Relaxed point defects in GeMgRh2 (Fm-3m)

Each is one defect in a periodic cell, named by the atoms that it adds and removes. Nearby atoms may have rearranged, and its site needn't be the most stable one. Unless it was free, the lattice is the bulk crystal's, which may come from another functional.

One interstitial H atom (Ge4HMg4Rh8), relaxed in PBEsol with the lattice free:
17
Lattice="0 0.1023 -5.9549 6.3511 0.0001 0 0.0001 -5.9548 0.1024" pbc="T T T"
Mg 0.029 -2.933 -5.878
Ge 3.204 -2.909 -5.854
Mg 3.204 0.046 -5.905
Ge 0.028 -0.034 -5.825
Rh 1.586 -4.434 -4.351
Rh 4.822 -4.434 -4.351
Rh 1.651 -1.457 -4.402
Rh 4.757 -1.457 -4.402
Ge 0.029 -2.88 -2.979
Mg 3.204 -2.959 -2.899
Mg 0.028 0.019 -2.926
Ge 3.204 -0.004 -2.95
H 0.029 -4.485 -1.373
Rh 1.726 -4.485 -1.373
Rh 4.682 -4.485 -1.373
Rh 1.586 -1.508 -1.424
Rh 4.822 -1.508 -1.424
